Relaxed structures: Pm-3m FeCo(110) on P63/mmc AgCoO2(10-10)

3 cells of FeCo(110) on 1 of AgCoO2(10-10), with [001] along [1-210]; the film is strained by +2.0% and +0.9% in the plane and −1.6% along its normal. The learned potential PET-MAD placed the film on the substrate, for up to three pairs of terminations. DFT then relaxed up to 6 Å on each side of the interface, with the rest of the substrate held and the rest of the film rigid, and the same atoms of each slab alone.

The strained slab of Pm-3m FeCo(110) alone (18 Co and 18 Fe atoms), relaxed in r2SCAN+rVV10:
36
Lattice="2.8529 0 0 0 12.2422 0 0 0 23.04" pbc="T T F"
Fe 1.422 3.124 6.559
Fe 1.422 7.205 6.559
Fe 1.422 11.285 6.559
Co 2.848 1.084 6.654
Co 2.848 5.165 6.654
Co 2.848 9.245 6.654
Fe 1.422 1.085 8.525
Co 2.848 3.126 8.549
Fe 1.422 5.166 8.525
Co 2.848 7.206 8.549
Fe 1.422 9.247 8.525
Co 2.848 11.287 8.549
Co 2.848 1.082 10.53
Fe 1.422 3.123 10.522
Co 2.848 5.163 10.53
Fe 1.422 7.204 10.522
Co 2.848 9.244 10.53
Fe 1.422 11.284 10.522
Fe 1.422 1.083 12.504
Co 2.848 3.124 12.504
Fe 1.422 5.164 12.504
Co 2.848 7.204 12.504
Fe 1.422 9.245 12.504
Co 2.848 11.285 12.504
Co 2.848 1.083 14.471
Fe 1.422 3.124 14.471
Co 2.848 5.164 14.471
Fe 1.422 7.204 14.471
Co 2.848 9.245 14.471
Fe 1.422 11.285 14.471
Fe 1.422 1.083 16.439
Co 2.848 3.124 16.439
Fe 1.422 5.164 16.439
Co 2.848 7.204 16.439
Fe 1.422 9.245 16.439
Co 2.848 11.285 16.439
